Relaxed point defects in Pb3ZrTi2O9 (Pmm2)

Each is one defect in a periodic cell, named by the atoms that it adds and removes. Nearby atoms may have rearranged, and its site needn't be the most stable one. Unless it was free, the lattice is the bulk crystal's, which may come from another functional.

In in place of one Ti atom (InO54Pb18Ti11Zr6, charge -1), loosely relaxed in r2SCAN:
90
Lattice="3.966 0 -8.7339 7.932 0 8.7339 0 -11.7906 4.3669" pbc="T T T"
O 3.952 -1.95 -5.899
O 3.973 -5.854 -5.839
O 5.946 -0.096 -5.785
Pb 3.981 -11.789 -4.348
Pb 4.09 -8.017 -4.314
Pb 3.929 -3.83 -4.33
Pb 3.947 -0.029 -4.319
O 5.941 -6.001 -3.863
O 5.971 -1.947 -3.673
In 5.954 -9.887 -1.929
Zr 1.978 -5.893 -1.896
Zr 5.952 -5.879 -1.9
Ti 1.988 -1.932 -1.932
Ti 5.961 -1.918 -1.919
O 3.85 -9.864 -1.456
O 3.961 -5.869 -1.473
O 7.945 -5.865 -1.471
O 1.987 -3.803 -1.512
O 5.947 -3.805 -1.508
O 3.962 -1.9 -1.53
O 7.93 -1.907 -1.521
O 1.978 -0.018 -1.52
O 9.917 -0.002 -1.481
O 5.949 -7.883 -1.411
Pb 7.944 -7.953 0.039
Pb 3.962 -7.95 0.048
Pb 3.969 -0.002 0.001
Pb 7.943 -0.002 0.039
Pb 3.981 -3.857 0.051
Pb 7.94 -3.87 0.057
O 9.902 -5.87 0.515
O 2.014 -5.838 0.5
O 5.944 -5.801 0.53
O 1.911 -9.889 0.7
O 5.992 -9.879 0.655
O 1.987 -1.913 0.667
O 5.947 -1.921 0.658
O 9.92 -1.925 0.664
Ti 5.977 -9.874 2.416
Ti 9.937 -9.873 2.442
Ti 1.985 -1.928 2.434
Ti 5.965 -1.917 2.422
Ti 9.906 -1.924 2.428
Ti 1.995 -9.888 2.482
Zr 1.99 -5.871 2.463
Zr 5.943 -5.893 2.488
Zr 9.925 -5.914 2.478
O 3.987 -9.867 2.774
O 7.936 -9.887 2.836
O 5.977 -7.979 2.823
O 9.89 -7.979 2.839
O 1.972 -7.947 2.752
O 9.905 -3.821 2.85
O 3.986 -1.939 2.834
O 7.933 -1.94 2.815
O 5.942 -11.785 2.877
O 3.966 -5.887 2.917
O 7.935 -5.885 2.896
O 1.995 -3.811 2.882
O 5.949 -3.811 2.868
O 5.978 -0.017 2.862
O 9.892 -0.022 2.876
Pb 3.89 -8.011 4.392
Pb 7.932 -7.965 4.394
Pb 7.947 -3.876 4.418
Pb 4.002 -3.803 4.409
Pb 3.994 -0.026 4.408
Pb 7.944 -0.01 4.422
O 1.974 -9.745 4.752
O 6 -5.864 4.878
O 9.88 -5.83 4.875
O 5.96 -9.864 5.03
O 9.916 -9.88 5.049
O 9.932 -1.951 5.035
O 5.925 -1.927 5.058
Ti 5.971 -9.875 6.799
Ti 9.899 -9.883 6.815
Zr 5.965 -5.902 6.838
Ti 5.948 -1.92 6.823
O 7.932 -9.886 7.233
O 6.008 -7.961 7.217
O 9.866 -7.959 7.228
O 5.944 -3.806 7.23
O 7.931 -1.911 7.202
O 4.089 -9.861 7.257
O 7.938 -5.821 7.295
Pb 7.951 -8.002 8.802
Pb 7.929 -3.841 8.778
O 5.998 -9.87 9.415
O 7.91 -9.875 11.56

In in place of one Ti atom (InO54Pb18Ti11Zr6, charge +1), loosely relaxed in r2SCAN:
90
Lattice="3.966 0 -8.7339 7.932 0 8.7339 0 -11.7906 4.3669" pbc="T T T"
O 3.978 -5.837 -5.91
O 3.963 -1.968 -5.94
O 5.98 -0.144 -5.774
Pb 3.91 -7.91 -4.325
Pb 3.997 -3.859 -4.347
Pb 3.946 -0.169 -4.312
O 5.962 -5.848 -3.897
O 5.918 -1.984 -3.688
O 2.048 -1.897 -3.672
O 4.609 -9.867 -2.953
Zr 1.989 -5.883 -1.947
Zr 5.985 -5.87 -1.93
Ti 1.995 -1.906 -1.901
Ti 5.967 -1.929 -1.928
O 3.86 -9.861 -1.638
O 7.933 -1.92 -1.58
In 6.133 -9.881 -1.502
O 6.021 -7.841 -1.45
O 3.976 -5.885 -1.517
O 7.97 -5.833 -1.466
O 2.02 -3.802 -1.51
O 5.937 -3.796 -1.488
O 3.973 -1.871 -1.505
O 9.903 -0.012 -1.536
Pb 7.955 -3.798 0.027
Pb 4.031 -0.034 0.008
Pb 11.848 -0.048 0.037
Pb 8.119 -7.804 0.083
Pb 3.984 -7.711 0.083
Pb 3.987 -3.826 0.05
O 2.09 -5.995 0.507
O 9.899 -5.953 0.483
O 5.881 -5.863 0.502
O 2.031 -9.86 0.572
O 2 -1.921 0.631
O 5.95 -1.914 0.643
O 9.904 -1.947 0.615
O 5.905 -9.894 0.669
Ti 2.015 -9.875 2.33
Ti 5.963 -9.881 2.434
Ti 9.977 -9.874 2.432
Ti 2.012 -1.944 2.401
Ti 5.97 -1.922 2.408
Ti 9.917 -1.918 2.382
Zr 1.998 -5.928 2.486
Zr 5.97 -5.869 2.464
Zr 9.922 -5.872 2.456
O 3.938 -9.878 2.849
O 7.916 -9.875 2.777
O 5.918 -7.983 2.839
O 9.906 -7.969 2.819
O 2.041 -3.844 2.819
O 9.889 -3.81 2.83
O 7.952 -1.95 2.82
O 4.013 -1.949 2.82
O 9.908 -0.021 2.82
O 5.926 -11.788 2.875
O 1.973 -11.748 2.904
O 1.971 -8.026 2.914
O 3.986 -5.966 2.92
O 7.938 -5.922 2.875
O 5.97 -3.823 2.851
O 6.022 -0.03 2.861
Pb 7.944 -11.77 4.373
Pb 7.944 -7.986 4.371
Pb 4.091 -7.898 4.397
Pb 3.962 -3.844 4.399
Pb 7.97 -3.812 4.386
Pb 7.956 -0.045 4.412
Pb 4.135 -0.118 4.455
O 5.933 -5.95 4.847
O 9.924 -5.853 4.827
O 5.997 -9.86 5.011
O 9.792 -9.874 5.005
O 5.959 -1.913 5.016
Ti 6.012 -9.876 6.784
Ti 9.776 -9.865 6.77
Zr 5.984 -5.875 6.805
Ti 5.968 -1.928 6.788
O 9.855 -7.957 7.135
O 7.944 -1.958 7.138
O 7.932 -9.892 7.228
O 6.038 -7.947 7.203
O 5.957 -3.805 7.213
O 4.203 -9.881 7.306
O 7.957 -5.809 7.296
Pb 7.965 -7.901 8.785
Pb 7.962 -3.809 8.76
O 6.063 -9.871 9.416
O 7.955 -9.876 11.591
